Relaxed crystal structures

NaBi2InS4 (Imma), relaxed in r2SCAN+rVV10:
{"group": "Imma", "cell": {"a": 8.199, "b": 8.226, "c": 11.62}, "sites": [["In", "4a", 0, 0, 0], ["Na", "4c", 0.25, 0.25, 0.25], ["Bi", "4b", 0, 0, 0.5], ["Bi", "4d", 0.25, 0.25, 0.75], ["S", "8h", 0, 0.9917, 0.2555], ["S", "8i", 0.2599, 0.25, 0.9963]]}

TlBiS2 (P63/mmc), relaxed in optB86b-vdW:
{"group": "P6_3/mmc", "cell": {"a": 4.095, "c": 14.833}, "sites": [["Bi", "2a", 0, 0, 0], ["Tl", "2d", "2/3", "1/3", 0.25], ["S", "4f", "1/3", "2/3", 0.1069]]}

TlBiS2 (R3m), relaxed in optB86b-vdW:
{"group": "R3m", "cell": {"a": 4.064, "c": 22.795}, "sites": [["Bi", "3a", 0, 0, 0], ["Tl", "3a", 0, 0, 0.8284], ["S", "3a", 0, 0, 0.4059], ["S", "3a", 0, 0, 0.598]]}

TlBiS2 (P-6m2), relaxed in optB86b-vdW:
{"group": "P-6m2", "cell": {"a": 4.06, "c": 15.178}, "sites": [["Tl", "1a", 0, 0, 0], ["Tl", "1d", "1/3", "2/3", 0.5], ["Bi", "2g", 0, 0, 0.2531], ["S", "2h", "1/3", "2/3", 0.1464], ["S", "2i", "2/3", "1/3", 0.3592]]}

PbBi2S4 (Imma), relaxed in r2SCAN+rVV10:
{"group": "Imma", "cell": {"a": 8.187, "b": 8.217, "c": 11.359}, "sites": [["Pb", "4a", 0, 0, 0], ["Bi", "4b", 0, 0, 0.5], ["Bi", "4d", 0.25, 0.25, 0.75], ["S", "8h", 0, 0.9879, 0.2543], ["S", "8i", 0.2596, 0.25, 1.001]]}
